Relaxed structures from a DFT study of HfBr4 adsorbed on bare W(110)

They can include metastable forms and reference structures, such as a clean host or a free molecule. Learned potentials proposed many of the starting structures, and made any amorphous part.

A slab (Br4HfW64), relaxed in r2SCAN+rVV10 with the first 32 atoms held:
69
Lattice="10.9511 0 0 -3.6504 10.3248 0 0 0 28" pbc="T T F"
W 0.913 1.291 5
W 3.65 1.291 5
W 6.388 1.291 5
W 9.126 1.291 5
W 0 3.872 5
W 2.738 3.872 5
W 5.476 3.872 5
W 8.213 3.872 5
W -0.913 6.453 5
W 1.825 6.453 5
W 4.563 6.453 5
W 7.301 6.453 5
W -1.825 9.034 5
W 0.913 9.034 5
W 3.65 9.034 5
W 6.388 9.034 5
W 0 0 7.235
W 2.738 0 7.235
W 5.476 0 7.235
W 8.213 0 7.235
W -0.913 2.581 7.235
W 1.825 2.581 7.235
W 4.563 2.581 7.235
W 7.301 2.581 7.235
W -1.825 5.162 7.235
W 0.913 5.162 7.235
W 3.65 5.162 7.235
W 6.388 5.162 7.235
W -2.738 7.744 7.235
W 0 7.744 7.235
W 2.738 7.744 7.235
W 5.476 7.744 7.235
W 0.902 1.271 9.462
W 3.643 1.288 9.484
W 6.379 1.297 9.473
W 9.122 1.291 9.476
W 0.005 3.869 9.481
W 2.733 3.875 9.46
W 5.476 3.88 9.483
W 8.21 3.875 9.479
W -0.902 6.446 9.474
W 1.829 6.449 9.481
W 4.578 6.47 9.462
W 7.303 6.454 9.484
W -1.826 9.032 9.484
W 0.909 9.037 9.479
W 3.649 9.037 9.476
W 6.379 9.041 9.468
W 5.479 0.007 11.636
W 8.21 0.002 11.64
W 10.931 0.015 11.641
W 1.792 2.565 11.642
W 7.295 2.575 11.636
W 9.983 2.611 11.629
W -1.824 5.173 11.634
W 3.654 5.199 11.641
W -2.724 7.733 11.623
W -0.01 7.739 11.633
W 2.691 7.786 11.629
W 5.454 7.757 11.641
W 4.56 2.583 11.711
W 6.44 5.141 11.666
W -0.875 10.283 11.666
W 0.932 5.148 11.776
Br 1.47 0.907 13.807
Br 5.108 6.052 13.807
Hf 2.738 3.873 13.865
Br 4.805 2.41 14.462
Br 0.699 5.313 14.557

A slab (Br4HfW64), relaxed in rev-vdW-DF2 with the first 32 atoms held:
69
Lattice="10.9873 0 0 -3.6624 10.3589 0 0 0 28.0924" pbc="T T F"
W 0.916 1.295 5.016
W 3.662 1.295 5.016
W 6.409 1.295 5.016
W 9.156 1.295 5.016
W 0 3.885 5.016
W 2.747 3.885 5.016
W 5.494 3.885 5.016
W 8.24 3.885 5.016
W -0.916 6.474 5.016
W 1.831 6.474 5.016
W 4.578 6.474 5.016
W 7.325 6.474 5.016
W -1.831 9.064 5.016
W 0.916 9.064 5.016
W 3.662 9.064 5.016
W 6.409 9.064 5.016
W 0 0 7.259
W 2.747 0 7.259
W 5.494 0 7.259
W 8.24 0 7.259
W -0.916 2.59 7.259
W 1.831 2.59 7.259
W 4.578 2.59 7.259
W 7.325 2.59 7.259
W -1.831 5.179 7.259
W 0.916 5.179 7.259
W 3.662 5.179 7.259
W 6.409 5.179 7.259
W -2.747 7.77 7.259
W 0 7.77 7.259
W 2.747 7.77 7.259
W 5.494 7.77 7.259
W 0.92 1.306 9.514
W 3.668 1.292 9.508
W 6.423 1.289 9.52
W 9.162 1.296 9.518
W -0.005 3.888 9.508
W 2.742 3.874 9.514
W 5.487 3.884 9.518
W 8.227 3.891 9.52
W 4.559 6.43 9.464
W -0.926 6.481 9.505
W 1.831 6.477 9.509
W 7.326 6.461 9.494
W -1.83 9.061 9.509
W 0.926 9.057 9.506
W 3.661 9.077 9.494
W 6.428 9.108 9.464
W 5.494 7.769 11.491
W 2.776 0.013 11.654
W 10.974 0.011 11.708
W 1.831 2.59 11.671
W 4.585 2.6 11.678
W 7.325 2.59 11.667
W 10.065 2.579 11.678
W -1.83 5.194 11.671
W 0.887 5.166 11.654
W 3.675 5.168 11.708
W -2.715 7.775 11.712
W 0 7.769 11.666
W 2.716 7.763 11.713
W 1.83 10.344 11.671
W 6.421 5.204 11.795
W 4.566 10.334 11.796
Hf 5.495 7.771 14.038
Br 3.095 6.501 14.176
Br -3.094 9.04 14.176
Br 6.619 5.416 14.54
Br 4.369 10.125 14.541

A slab (Br4HfW64), relaxed in vdW-DF2 with the first 32 atoms held:
69
Lattice="11.2424 0 0 -3.7475 10.5994 0 0 0 28.7448" pbc="T T F"
W 0.937 1.325 5.133
W 3.747 1.325 5.133
W 6.558 1.325 5.133
W 9.369 1.325 5.133
W 0 3.975 5.133
W 2.811 3.975 5.133
W 5.622 3.975 5.133
W 8.431 3.975 5.133
W -0.937 6.625 5.133
W 1.873 6.625 5.133
W 4.684 6.625 5.133
W 7.495 6.625 5.133
W -1.874 9.274 5.133
W 0.937 9.274 5.133
W 3.747 9.274 5.133
W 6.558 9.274 5.133
W 0 0 7.428
W 2.811 0 7.428
W 5.622 0 7.428
W 8.431 0 7.428
W -0.937 2.65 7.428
W 1.873 2.65 7.428
W 4.684 2.65 7.428
W 7.495 2.65 7.428
W -1.874 5.299 7.428
W 0.937 5.299 7.428
W 3.747 5.299 7.428
W 6.558 5.299 7.428
W -2.811 7.95 7.428
W 0 7.95 7.428
W 2.811 7.95 7.428
W 5.622 7.95 7.428
W 0.944 1.335 9.732
W 3.754 1.32 9.731
W 6.577 1.312 9.74
W 9.362 1.33 9.73
W -0.007 3.98 9.731
W 2.803 3.964 9.732
W 5.628 3.97 9.729
W 8.413 3.988 9.74
W -0.955 6.638 9.739
W 1.868 6.628 9.729
W 4.663 6.593 9.696
W 7.494 6.626 9.729
W -1.868 9.271 9.73
W 0.955 9.262 9.739
W 3.748 9.274 9.729
W 6.579 9.306 9.696
W 5.621 7.949 11.818
W 0.021 0.03 11.906
W 2.832 0.006 11.936
W 1.874 2.65 11.947
W 4.686 2.628 11.935
W 7.495 2.65 11.938
W -0.938 2.672 11.936
W 0.915 5.294 11.936
W 3.726 5.269 11.906
W 9.353 5.312 11.938
W 0 7.949 11.937
W 1.89 10.587 11.939
W 8.444 0.008 12.058
W 6.546 5.291 12.058
W 2.804 7.937 12.054
W -2.804 7.962 12.054
Hf 5.621 7.95 14.486
Br 6.097 5.305 14.908
Br 2.973 7.521 14.912
Br 8.27 8.379 14.913
Br 5.145 10.595 14.908

A slab (Br4HfW64), relaxed in rev-vdW-DF2 with the first 32 atoms held:
69
Lattice="10.9873 0 0 -3.6624 10.3589 0 0 0 28.0924" pbc="T T F"
W 0.916 1.295 5.016
W 3.662 1.295 5.016
W 6.409 1.295 5.016
W 9.156 1.295 5.016
W 0 3.885 5.016
W 2.747 3.885 5.016
W 5.494 3.885 5.016
W 8.24 3.885 5.016
W -0.916 6.474 5.016
W 1.831 6.474 5.016
W 4.578 6.474 5.016
W 7.325 6.474 5.016
W -1.831 9.064 5.016
W 0.916 9.064 5.016
W 3.662 9.064 5.016
W 6.409 9.064 5.016
W 0 0 7.259
W 2.747 0 7.259
W 5.494 0 7.259
W 8.24 0 7.259
W -0.916 2.59 7.259
W 1.831 2.59 7.259
W 4.578 2.59 7.259
W 7.325 2.59 7.259
W -1.831 5.179 7.259
W 0.916 5.179 7.259
W 3.662 5.179 7.259
W 6.409 5.179 7.259
W -2.747 7.77 7.259
W 0 7.77 7.259
W 2.747 7.77 7.259
W 5.494 7.77 7.259
W 0.905 1.275 9.488
W 3.656 1.293 9.511
W 6.4 1.302 9.502
W 9.153 1.296 9.504
W 0.006 3.882 9.508
W 2.741 3.888 9.492
W 5.493 3.892 9.511
W 8.236 3.887 9.508
W -0.904 6.466 9.502
W 1.835 6.47 9.508
W 4.593 6.491 9.488
W 7.327 6.475 9.512
W -1.832 9.062 9.512
W 0.912 9.067 9.508
W 3.66 9.067 9.504
W 6.399 9.072 9.494
W 5.497 0.008 11.67
W 8.236 0.003 11.672
W 10.967 0.018 11.673
W 1.795 2.572 11.677
W 4.57 2.595 11.745
W 7.318 2.584 11.67
W 10.015 2.619 11.66
W -1.829 5.189 11.667
W 3.667 5.219 11.677
W 6.467 5.152 11.695
W -2.733 7.76 11.653
W -0.008 7.764 11.667
W 2.7 7.813 11.66
W 5.47 7.783 11.673
W -0.871 10.313 11.695
W 0.933 5.167 11.801
Br 1.476 0.855 13.849
Br 5.179 6.093 13.849
Hf 2.731 3.896 13.902
Br 4.809 2.426 14.495
Br 0.678 5.348 14.575

A slab (Br4HfW64), relaxed in vdW-DF2 with the first 32 atoms held:
69
Lattice="11.2424 0 0 -3.7475 10.5994 0 0 0 28.7448" pbc="T T F"
W 0.937 1.325 5.133
W 3.747 1.325 5.133
W 6.558 1.325 5.133
W 9.369 1.325 5.133
W 0 3.975 5.133
W 2.811 3.975 5.133
W 5.622 3.975 5.133
W 8.431 3.975 5.133
W -0.937 6.625 5.133
W 1.873 6.625 5.133
W 4.684 6.625 5.133
W 7.495 6.625 5.133
W -1.874 9.274 5.133
W 0.937 9.274 5.133
W 3.747 9.274 5.133
W 6.558 9.274 5.133
W 0 0 7.428
W 2.811 0 7.428
W 5.622 0 7.428
W 8.431 0 7.428
W -0.937 2.65 7.428
W 1.873 2.65 7.428
W 4.684 2.65 7.428
W 7.495 2.65 7.428
W -1.874 5.299 7.428
W 0.937 5.299 7.428
W 3.747 5.299 7.428
W 6.558 5.299 7.428
W -2.811 7.95 7.428
W 0 7.95 7.428
W 2.811 7.95 7.428
W 5.622 7.95 7.428
W 0.929 1.303 9.713
W 3.757 1.327 9.723
W 6.552 1.329 9.736
W 9.37 1.322 9.723
W 0 3.973 9.718
W 2.81 3.975 9.723
W 5.622 3.965 9.722
W 8.427 3.973 9.727
W -0.931 6.621 9.73
W 1.875 6.625 9.718
W 4.703 6.639 9.713
W 7.497 6.621 9.746
W -1.869 9.274 9.746
W 0.936 9.28 9.727
W 3.751 9.273 9.723
W 6.563 9.271 9.76
W 1.864 2.642 11.931
W 7.505 2.65 11.932
W -0.939 2.655 11.944
W -1.832 5.283 11.922
W 3.753 5.312 11.931
W 0.028 7.916 11.923
W 2.806 7.95 11.944
W 1.877 10.589 11.932
W 11.191 0.059 11.966
W 4.666 2.662 12.04
W 6.588 5.261 11.962
W -2.759 7.913 12.005
W 5.548 7.979 11.966
W -0.891 10.581 11.963
W 4.697 10.591 11.956
W 0.957 5.286 12.057
Hf 2.794 3.987 14.213
Br 6.703 6.908 14.221
Br -2.404 9.952 14.228
Br 4.847 2.527 15.027
Br 0.74 5.439 15.039
